Relaxed crystal structures

Zr3InC (Cmcm), relaxed in r2SCAN:
{"group": "Cmcm", "cell": {"a": 3.432, "b": 12.003, "c": 9.305}, "sites": [["Zr", "4c", 0, 0.0355, 0.25], ["Zr", "8f", 0, 0.3764, 0.0389], ["In", "4c", 0, 0.7478, 0.25], ["C", "4a", 0, 0, 0]]}

Zr4C3O (Cmmm), relaxed in r2SCAN:
{"group": "Cmmm", "cell": {"a": 6.642, "b": 9.347, "c": 3.307}, "sites": [["Zr", "4g", 0.2611, 0, 0], ["Zr", "4j", 0, 0.2527, 0.5], ["C", "2c", 0.5, 0, 0.5], ["C", "4e", 0.25, 0.25, 0], ["O", "2d", 0, 0, 0.5]]}

Zr5C4 (P-1), relaxed in r2SCAN:
{"group": "P-1", "cell": {"a": 5.775, "b": 7.476, "c": 7.449, "alpha": 89.98, "beta": 59.01, "gamma": 104.95}, "sites": [["Zr", "2i", 0.2662, 0.8917, 0.9493], ["Zr", "2i", 0.2524, 0.5135, 0.7436], ["Zr", "2i", 0.2506, 0.0919, 0.5427], ["Zr", "2i", 0.2291, 0.697, 0.3564], ["Zr", "2i", 0.2496, 0.3061, 0.1599], ["C", "2i", 0.2504, 0.7991, 0.6516], ["C", "2i", 0.2475, 0.3991, 0.4499], ["C", "2i", 0.2558, 0.0018, 0.2473], ["C", "2i", 0.2518, 0.6042, 0.0488]]}

HfZr4C4 (P-1), relaxed in r2SCAN:
{"group": "P-1", "cell": {"a": 5.763, "b": 7.44, "c": 7.412, "alpha": 89.97, "beta": 59.11, "gamma": 104.91}, "sites": [["Zr", "2i", 0.2667, 0.8927, 0.9486], ["Zr", "2i", 0.2531, 0.5127, 0.7437], ["Zr", "2i", 0.2505, 0.0924, 0.5435], ["Hf", "2i", 0.2267, 0.6964, 0.3575], ["Zr", "2i", 0.2495, 0.3058, 0.1591], ["C", "2i", 0.2507, 0.7983, 0.6494], ["C", "2i", 0.2456, 0.4006, 0.4499], ["C", "2i", 0.2553, -0.0005, 0.2484], ["C", "2i", 0.2519, 0.6049, 0.0506]]}
